Relaxed surfaces of Co2Ni7Si3 (P4/mmm)

Miller indices refer to the conventional cell with roughly a = 3.5 Å, c = 10.4 Å. A slab's termination, or an adsorbate's site, needn't be the most stable one. Unless it was free, the lattice is the bulk crystal's, which may come from another functional.

A (113) slab (16 Co, 56 Ni and 24 Si atoms), relaxed in RPBE:
96
Lattice="4.9903 0 0 0 25.9671 0 0 0 20.1686" pbc="T T F"
Ni 2.495 1.418 7.044
Ni 1.234 3.612 7.043
Ni 3.756 3.612 7.043
Ni 0 5.755 7.025
Ni 1.258 7.941 7.04
Ni 3.732 7.941 7.04
Ni 2.495 10.088 7.017
Ni 0 14.402 7.044
Ni 1.261 16.595 7.043
Ni 3.729 16.595 7.043
Ni 2.495 18.738 7.025
Ni 1.237 20.924 7.04
Ni 3.753 20.924 7.04
Ni 0 23.071 7.017
Si 0 1.444 7.056
Si 2.495 5.759 7.063
Si 0 10.069 7.053
Co 1.24 12.248 7.067
Co 3.75 12.248 7.067
Si 2.495 14.427 7.056
Si 0 18.743 7.063
Si 2.495 23.053 7.053
Co 1.255 25.232 7.067
Co 3.735 25.232 7.067
Si 0 4.336 9.036
Si 2.495 8.68 9.047
Si 2.495 17.319 9.036
Si 0 21.663 9.047
Ni 0 0.006 9.087
Si 2.495 0.014 9.068
Ni 1.253 2.171 9.07
Ni 3.737 2.171 9.07
Ni 2.495 4.326 9.074
Ni 1.243 6.501 9.061
Ni 3.747 6.501 9.061
Ni 0 8.654 9.078
Co 1.25 10.83 9.055
Co 3.74 10.83 9.055
Si 0 12.997 9.068
Ni 2.495 12.989 9.087
Ni 1.242 15.154 9.07
Ni 3.749 15.154 9.07
Ni 0 17.31 9.074
Ni 1.252 19.484 9.061
Ni 3.738 19.484 9.061
Ni 2.495 21.638 9.078
Co 1.245 23.814 9.055
Co 3.745 23.814 9.055
Ni 1.252 0.729 11.107
Ni 3.738 0.729 11.107
Ni 0 2.903 11.095
Si 2.495 2.894 11.133
Ni 1.242 5.059 11.098
Ni 3.749 5.059 11.098
Si 0 7.216 11.101
Ni 2.495 7.224 11.081
Co 1.25 9.383 11.113
Co 3.74 9.383 11.113
Si 2.495 11.533 11.121
Ni 0 11.559 11.091
Ni 1.243 13.712 11.107
Ni 3.747 13.712 11.107
Si 0 15.877 11.133
Ni 2.495 15.887 11.095
Ni 1.253 18.042 11.098
Ni 3.737 18.042 11.098
Ni 0 20.207 11.081
Si 2.495 20.199 11.101
Co 1.245 22.366 11.113
Co 3.745 22.366 11.113
Si 0 24.517 11.121
Ni 2.495 24.542 11.091
Si 0 1.47 13.105
Ni 2.495 1.475 13.143
Ni 1.261 3.618 13.126
Ni 3.729 3.618 13.126
Ni 0 5.811 13.125
Si 2.495 5.786 13.113
Co 1.24 7.965 13.101
Co 3.75 7.965 13.101
Si 0 10.144 13.116
Ni 1.258 12.272 13.129
Ni 3.732 12.272 13.129
Ni 0 14.458 13.143
Si 2.495 14.454 13.105
Ni 1.234 16.601 13.126
Ni 3.756 16.601 13.126
Si 0 18.769 13.113
Ni 2.495 18.795 13.125
Co 1.255 20.948 13.101
Co 3.735 20.948 13.101
Si 2.495 23.128 13.116
Ni 1.237 25.256 13.129
Ni 3.753 25.256 13.129
Ni 2.495 10.125 13.152
Ni 0 23.109 13.152

A (113) slab with C added as an adsorbate (1 C, 16 Co, 56 Ni and 24 Si atoms, net moment 3.8 μB), relaxed in RPBE with the first 48 atoms held:
97
Lattice="4.9903 0 0 0 25.9671 0 0 0 20.1686" pbc="T T F"
Si 0 1.444 5.806
Ni 2.495 1.418 5.794
Ni 1.234 3.612 5.793
Ni 3.756 3.612 5.793
Ni 0 5.755 5.775
Si 2.495 5.759 5.813
Ni 1.258 7.941 5.79
Ni 3.732 7.941 5.79
Si 0 10.069 5.803
Ni 2.495 10.088 5.767
Co 1.24 12.248 5.817
Co 3.75 12.248 5.817
Ni 0 14.402 5.794
Si 2.495 14.427 5.806
Ni 1.261 16.595 5.793
Ni 3.729 16.595 5.793
Si 0 18.743 5.813
Ni 2.495 18.738 5.775
Ni 1.237 20.924 5.79
Ni 3.753 20.924 5.79
Ni 0 23.071 5.767
Si 2.495 23.053 5.803
Co 1.255 25.232 5.817
Co 3.735 25.232 5.817
Ni 0 0.006 7.837
Si 2.495 0.014 7.818
Ni 1.253 2.171 7.82
Ni 3.737 2.171 7.82
Si 0 4.336 7.786
Ni 2.495 4.326 7.824
Ni 1.243 6.501 7.811
Ni 3.747 6.501 7.811
Ni 0 8.654 7.828
Si 2.495 8.68 7.797
Co 1.25 10.83 7.805
Co 3.74 10.83 7.805
Si 0 12.997 7.818
Ni 2.495 12.989 7.837
Ni 1.242 15.154 7.82
Ni 3.749 15.154 7.82
Ni 0 17.31 7.824
Si 2.495 17.319 7.786
Ni 1.252 19.484 7.811
Ni 3.738 19.484 7.811
Ni 2.495 21.638 7.828
Si 0 21.663 7.797
Co 1.245 23.814 7.805
Co 3.745 23.814 7.805
Ni 0 2.914 9.837
Ni 2.495 7.237 9.837
Ni 0 11.577 9.817
Ni 2.495 15.891 9.842
Ni 0 20.209 9.831
Si 2.495 20.198 9.85
Ni 2.495 24.545 9.838
Ni 1.252 0.733 9.857
Ni 3.738 0.733 9.857
Si 2.495 2.903 9.877
Ni 1.224 5.081 9.854
Ni 3.766 5.081 9.854
Si 0 7.256 9.865
Co 1.243 9.391 9.855
Co 3.747 9.391 9.855
Si 2.495 11.524 9.859
Ni 1.244 13.718 9.859
Ni 3.746 13.718 9.859
Si 0 15.876 9.885
Ni 1.253 18.044 9.851
Ni 3.737 18.044 9.851
Co 1.245 22.368 9.864
Co 3.745 22.368 9.864
Si 0 24.517 9.871
Si 2.495 5.727 11.771
Si 0 10.157 11.807
Co 1.254 20.944 11.85
Co 3.736 20.944 11.85
Si 0 1.449 11.856
Ni 2.495 1.468 11.894
Ni 1.258 3.594 11.879
Ni 3.733 3.594 11.879
Co 1.262 7.93 11.932
Co 3.728 7.93 11.932
Ni 2.495 10.098 11.908
Ni 1.264 12.258 11.865
Ni 3.726 12.258 11.865
Ni 0 14.445 11.9
Si 2.495 14.452 11.856
Ni 1.233 16.594 11.876
Ni 3.757 16.594 11.876
Si 0 18.764 11.864
Ni 2.495 18.789 11.877
Ni 0 23.104 11.904
Si 2.495 23.122 11.867
Ni 1.238 25.249 11.878
Ni 3.753 25.249 11.878
Ni 0 5.77 12.023
C 0 7.346 12.976

A (113) slab with C added as an adsorbate (1 C, 16 Co, 56 Ni and 24 Si atoms, net moment 2.3 μB), relaxed in RPBE with the first 48 atoms held:
97
Lattice="4.9903 0 0 0 25.9671 0 0 0 20.1686" pbc="T T F"
Si 0 1.444 5.806
Ni 2.495 1.418 5.794
Ni 1.234 3.612 5.793
Ni 3.756 3.612 5.793
Ni 0 5.755 5.775
Si 2.495 5.759 5.813
Ni 1.258 7.941 5.79
Ni 3.732 7.941 5.79
Si 0 10.069 5.803
Ni 2.495 10.088 5.767
Co 1.24 12.248 5.817
Co 3.75 12.248 5.817
Ni 0 14.402 5.794
Si 2.495 14.427 5.806
Ni 1.261 16.595 5.793
Ni 3.729 16.595 5.793
Si 0 18.743 5.813
Ni 2.495 18.738 5.775
Ni 1.237 20.924 5.79
Ni 3.753 20.924 5.79
Ni 0 23.071 5.767
Si 2.495 23.053 5.803
Co 1.255 25.232 5.817
Co 3.735 25.232 5.817
Ni 0 0.006 7.837
Si 2.495 0.014 7.818
Ni 1.253 2.171 7.82
Ni 3.737 2.171 7.82
Si 0 4.336 7.786
Ni 2.495 4.326 7.824
Ni 1.243 6.501 7.811
Ni 3.747 6.501 7.811
Ni 0 8.654 7.828
Si 2.495 8.68 7.797
Co 1.25 10.83 7.805
Co 3.74 10.83 7.805
Si 0 12.997 7.818
Ni 2.495 12.989 7.837
Ni 1.242 15.154 7.82
Ni 3.749 15.154 7.82
Ni 0 17.31 7.824
Si 2.495 17.319 7.786
Ni 1.252 19.484 7.811
Ni 3.738 19.484 7.811
Ni 2.495 21.638 7.828
Si 0 21.663 7.797
Co 1.245 23.814 7.805
Co 3.745 23.814 7.805
Ni 0.011 2.886 9.834
Ni 1.272 5.024 9.844
Ni 2.43 7.237 9.839
Si 4.936 7.183 9.828
Co 1.378 9.494 9.767
Ni 4.972 11.591 9.834
Ni 3.754 13.754 9.849
Ni 2.485 15.91 9.838
Ni 1.253 18.059 9.85
Ni 3.737 18.054 9.849
Ni 0 20.214 9.829
Si 2.498 20.205 9.848
Ni 2.501 24.535 9.837
Ni 1.276 0.724 9.855
Ni 3.759 0.71 9.857
Si 2.524 2.876 9.881
Ni 3.792 5.076 9.869
Si 2.517 11.566 9.887
Ni 1.252 13.724 9.861
Si 4.989 15.897 9.881
Co 1.253 22.364 9.864
Co 3.753 22.369 9.862
Si 0.01 24.508 9.869
Co 3.869 9.301 10.022
Co 0.705 8.264 11.726
Si 0.039 1.376 11.864
Ni 2.545 1.427 11.903
Ni 1.316 3.518 11.869
Ni 3.84 3.519 11.906
Si 2.651 5.455 11.889
Ni 2.404 10.194 11.907
Si 4.841 10.371 11.933
Ni 1.195 12.34 11.901
Ni 3.642 12.371 11.883
Si 2.472 14.526 11.866
Ni 4.977 14.502 11.893
Ni 1.221 16.633 11.881
Ni 3.747 16.627 11.879
Ni 2.496 18.805 11.877
Si 4.986 18.786 11.869
Co 1.254 20.942 11.851
Co 3.738 20.948 11.851
Ni 0.014 23.092 11.906
Si 2.504 23.102 11.869
Ni 1.255 25.228 11.88
Ni 3.765 25.214 11.878
Ni 0.168 5.856 11.956
Co 3.237 7.83 12.078
C 1.644 6.981 12.526

A (113) slab with O added as an adsorbate (16 Co, 56 Ni, 1 O and 24 Si atoms, net moment 0.2 μB), relaxed in RPBE with the first 48 atoms held:
97
Lattice="4.9903 0 0 0 25.9671 0 0 0 20.1686" pbc="T T F"
Si 0 1.444 5.806
Ni 2.495 1.418 5.794
Ni 1.234 3.612 5.793
Ni 3.756 3.612 5.793
Ni 0 5.755 5.775
Si 2.495 5.759 5.813
Ni 1.258 7.941 5.79
Ni 3.732 7.941 5.79
Si 0 10.069 5.803
Ni 2.495 10.088 5.767
Co 1.24 12.248 5.817
Co 3.75 12.248 5.817
Ni 0 14.402 5.794
Si 2.495 14.427 5.806
Ni 1.261 16.595 5.793
Ni 3.729 16.595 5.793
Si 0 18.743 5.813
Ni 2.495 18.738 5.775
Ni 1.237 20.924 5.79
Ni 3.753 20.924 5.79
Ni 0 23.071 5.767
Si 2.495 23.053 5.803
Co 1.255 25.232 5.817
Co 3.735 25.232 5.817
Ni 0 0.006 7.837
Si 2.495 0.014 7.818
Ni 1.253 2.171 7.82
Ni 3.737 2.171 7.82
Si 0 4.336 7.786
Ni 2.495 4.326 7.824
Ni 1.243 6.501 7.811
Ni 3.747 6.501 7.811
Ni 0 8.654 7.828
Si 2.495 8.68 7.797
Co 1.25 10.83 7.805
Co 3.74 10.83 7.805
Si 0 12.997 7.818
Ni 2.495 12.989 7.837
Ni 1.242 15.154 7.82
Ni 3.749 15.154 7.82
Ni 0 17.31 7.824
Si 2.495 17.319 7.786
Ni 1.252 19.484 7.811
Ni 3.738 19.484 7.811
Ni 2.495 21.638 7.828
Si 0 21.663 7.797
Co 1.245 23.814 7.805
Co 3.745 23.814 7.805
Ni 0 2.893 9.844
Ni 1.24 5.046 9.833
Ni 3.75 5.046 9.833
Ni 0 11.579 9.83
Ni 2.495 15.899 9.842
Ni 1.254 18.051 9.85
Ni 3.737 18.051 9.85
Ni 0 20.212 9.831
Si 2.495 20.203 9.849
Ni 2.495 24.54 9.84
Ni 1.252 0.723 9.857
Ni 3.738 0.723 9.857
Si 2.495 2.883 9.881
Si 0 7.229 9.859
Ni 2.495 7.215 9.852
Co 1.229 9.372 9.905
Co 3.761 9.372 9.905
Si 2.495 11.546 9.852
Ni 1.243 13.73 9.852
Ni 3.747 13.73 9.852
Si 0 15.89 9.882
Co 1.245 22.368 9.865
Co 3.745 22.368 9.865
Si 0 24.514 9.871
Si 2.495 5.711 11.831
Ni 0 5.769 11.84
Ni 2.495 10.192 11.833
Si 0 1.447 11.858
Ni 2.495 1.46 11.896
Ni 1.26 3.591 11.874
Ni 3.73 3.591 11.874
Co 1.308 7.901 11.928
Co 3.683 7.901 11.928
Si 0 10.246 11.936
Ni 1.252 12.31 11.873
Ni 3.738 12.31 11.873
Ni 0 14.486 11.888
Si 2.495 14.469 11.86
Ni 1.236 16.616 11.878
Ni 3.754 16.616 11.878
Si 0 18.775 11.866
Ni 2.495 18.803 11.876
Co 1.254 20.95 11.851
Co 3.737 20.95 11.851
Ni 0 23.105 11.905
Si 2.495 23.124 11.869
Ni 1.237 25.246 11.88
Ni 3.753 25.246 11.88
O 0 8.872 12.992

A (113) slab with O added as an adsorbate (16 Co, 56 Ni, 1 O and 24 Si atoms), relaxed in RPBE with the first 48 atoms held:
97
Lattice="4.9903 0 0 0 25.9671 0 0 0 20.1686" pbc="T T F"
Si 0 1.444 5.806
Ni 2.495 1.418 5.794
Ni 1.234 3.612 5.793
Ni 3.756 3.612 5.793
Ni 0 5.755 5.775
Si 2.495 5.759 5.813
Ni 1.258 7.941 5.79
Ni 3.732 7.941 5.79
Si 0 10.069 5.803
Ni 2.495 10.088 5.767
Co 1.24 12.248 5.817
Co 3.75 12.248 5.817
Ni 0 14.402 5.794
Si 2.495 14.427 5.806
Ni 1.261 16.595 5.793
Ni 3.729 16.595 5.793
Si 0 18.743 5.813
Ni 2.495 18.738 5.775
Ni 1.237 20.924 5.79
Ni 3.753 20.924 5.79
Ni 0 23.071 5.767
Si 2.495 23.053 5.803
Co 1.255 25.232 5.817
Co 3.735 25.232 5.817
Ni 0 0.006 7.837
Si 2.495 0.014 7.818
Ni 1.253 2.171 7.82
Ni 3.737 2.171 7.82
Si 0 4.336 7.786
Ni 2.495 4.326 7.824
Ni 1.243 6.501 7.811
Ni 3.747 6.501 7.811
Ni 0 8.654 7.828
Si 2.495 8.68 7.797
Co 1.25 10.83 7.805
Co 3.74 10.83 7.805
Si 0 12.997 7.818
Ni 2.495 12.989 7.837
Ni 1.242 15.154 7.82
Ni 3.749 15.154 7.82
Ni 0 17.31 7.824
Si 2.495 17.319 7.786
Ni 1.252 19.484 7.811
Ni 3.738 19.484 7.811
Ni 2.495 21.638 7.828
Si 0 21.663 7.797
Co 1.245 23.814 7.805
Co 3.745 23.814 7.805
Ni 0 2.912 9.842
Ni 1.242 5.063 9.849
Ni 3.749 5.063 9.849
Si 0 7.216 9.849
Ni 2.495 7.225 9.83
Ni 0 11.553 9.838
Ni 2.495 15.876 9.835
Ni 1.245 18.037 9.847
Ni 3.746 18.037 9.847
Ni 2.495 24.555 9.832
Ni 1.252 0.739 9.856
Ni 3.738 0.739 9.856
Si 2.495 2.901 9.883
Co 1.25 9.38 9.864
Co 3.74 9.38 9.864
Si 2.495 11.526 9.871
Ni 1.242 13.704 9.856
Ni 3.748 13.704 9.856
Si 0 15.866 9.876
Ni 0 20.197 9.874
Si 2.495 20.224 9.875
Co 1.247 22.364 9.857
Co 3.743 22.364 9.857
Si 0 24.525 9.858
Ni 2.495 18.767 11.799
Si 2.495 23.178 11.839
Si 0 1.489 11.858
Ni 2.495 1.487 11.893
Ni 1.261 3.623 11.878
Ni 3.729 3.623 11.878
Ni 0 5.808 11.877
Si 2.495 5.784 11.866
Co 1.241 7.956 11.851
Co 3.749 7.956 11.851
Si 0 10.127 11.868
Ni 2.495 10.108 11.906
Ni 1.258 12.247 11.878
Ni 3.732 12.247 11.878
Ni 0 14.417 11.898
Si 2.495 14.403 11.857
Ni 1.244 16.538 11.873
Ni 3.747 16.538 11.873
Si 0 18.539 11.928
Co 1.278 21.011 11.905
Co 3.712 21.011 11.905
Ni 0 23.161 11.869
Ni 1.236 25.284 11.877
Ni 3.755 25.284 11.877
O 0 19.914 12.948

A (113) slab with O added as an adsorbate (16 Co, 56 Ni, 1 O and 24 Si atoms, net moment 0.1 μB), relaxed in RPBE with the first 48 atoms held:
97
Lattice="4.9903 0 0 0 25.9671 0 0 0 20.1686" pbc="T T F"
Si 0 1.444 5.806
Ni 2.495 1.418 5.794
Ni 1.234 3.612 5.793
Ni 3.756 3.612 5.793
Ni 0 5.755 5.775
Si 2.495 5.759 5.813
Ni 1.258 7.941 5.79
Ni 3.732 7.941 5.79
Si 0 10.069 5.803
Ni 2.495 10.088 5.767
Co 1.24 12.248 5.817
Co 3.75 12.248 5.817
Ni 0 14.402 5.794
Si 2.495 14.427 5.806
Ni 1.261 16.595 5.793
Ni 3.729 16.595 5.793
Si 0 18.743 5.813
Ni 2.495 18.738 5.775
Ni 1.237 20.924 5.79
Ni 3.753 20.924 5.79
Ni 0 23.071 5.767
Si 2.495 23.053 5.803
Co 1.255 25.232 5.817
Co 3.735 25.232 5.817
Ni 0 0.006 7.837
Si 2.495 0.014 7.818
Ni 1.253 2.171 7.82
Ni 3.737 2.171 7.82
Si 0 4.336 7.786
Ni 2.495 4.326 7.824
Ni 1.243 6.501 7.811
Ni 3.747 6.501 7.811
Ni 0 8.654 7.828
Si 2.495 8.68 7.797
Co 1.25 10.83 7.805
Co 3.74 10.83 7.805
Si 0 12.997 7.818
Ni 2.495 12.989 7.837
Ni 1.242 15.154 7.82
Ni 3.749 15.154 7.82
Ni 0 17.31 7.824
Si 2.495 17.319 7.786
Ni 1.252 19.484 7.811
Ni 3.738 19.484 7.811
Ni 2.495 21.638 7.828
Si 0 21.663 7.797
Co 1.245 23.814 7.805
Co 3.745 23.814 7.805
Ni 0.001 2.897 9.816
Ni 3.792 5.07 9.846
Si 0.02 7.185 9.837
Co 3.622 9.437 9.789
Ni 4.986 11.574 9.838
Ni 2.494 15.901 9.841
Ni 1.252 18.05 9.849
Ni 3.736 18.051 9.85
Ni 0 20.211 9.83
Si 2.495 20.202 9.849
Ni 2.494 24.537 9.837
Ni 1.255 0.724 9.86
Ni 3.74 0.72 9.855
Si 2.505 2.878 9.869
Ni 1.287 5.048 9.885
Ni 2.492 7.202 9.921
Co 1.137 9.328 9.937
Si 2.465 11.563 9.87
Ni 1.232 13.735 9.854
Ni 3.737 13.724 9.856
Si 4.986 15.891 9.881
Co 1.244 22.366 9.863
Co 3.744 22.365 9.865
Si 0.001 24.509 9.869
Ni 1.254 3.523 11.838
Co 3.87 8.121 11.76
Ni 2.506 1.427 11.907
Si 4.983 1.413 11.855
Ni 3.739 3.556 11.853
Si 2.561 5.619 11.919
Ni 4.919 5.797 11.911
Ni 2.486 10.188 11.887
Si 4.98 10.254 11.867
Ni 1.251 12.324 11.886
Ni 3.718 12.32 11.884
Si 2.488 14.49 11.86
Ni 4.981 14.486 11.89
Ni 1.229 16.616 11.878
Ni 3.751 16.618 11.88
Ni 2.492 18.798 11.877
Si 4.989 18.775 11.867
Co 1.253 20.943 11.85
Co 3.736 20.942 11.852
Ni 0.001 23.092 11.906
Si 2.493 23.111 11.869
Ni 1.238 25.231 11.879
Ni 3.754 25.224 11.876
Co 1.292 8.051 12.024
O 1.516 6.422 13.007
